Relaxed structures from a DFT study of Rh4Al13 (C2/m)

They can include metastable forms and reference structures, such as a clean host or a free molecule. Learned potentials proposed many of the starting structures, and made any amorphous part.

A crystal (Rh4Al13), relaxed in rev-vdW-DF2:
{"group": "C2/m", "cell": {"a": 15.61, "b": 8.424, "c": 12.772, "beta": 107.95}, "sites": [["Al", "2b", 0, 0.5, 0], ["Al", "4h", 0, 0.2507, 0.5], ["Al", "4i", 0.0213, 0.5, 0.6699], ["Al", "4i", 0.0681, 0, 0.6753], ["Al", "4i", 0.0782, 0, 0.0827], ["Al", "4i", 0.0923, 0, 0.2886], ["Al", "4i", 0.1636, 0.5, 0.1984], ["Al", "4i", 0.2046, 0.5, 0.7331], ["Al", "4i", 0.2402, 0, 0.0075], ["Al", "4i", 0.2462, 0, 0.487], ["Al", "8j", 0.0076, 0.27, 0.1752], ["Al", "8j", 0.1287, 0.2835, 0.3895], ["Al", "8j", 0.1362, 0.2742, 0.0183], ["Al", "8j", 0.178, 0.2225, 0.8293], ["Al", "8j", 0.184, 0.223, 0.6143], ["Rh", "4i", 0.0823, 0, 0.8836], ["Rh", "4i", 0.0916, 0, 0.4836], ["Rh", "4i", 0.1025, 0.5, 0.5212], ["Rh", "4i", 0.1036, 0.5, 0.8748], ["Rh", "8j", 0.1766, 0.2208, 0.2207]]}
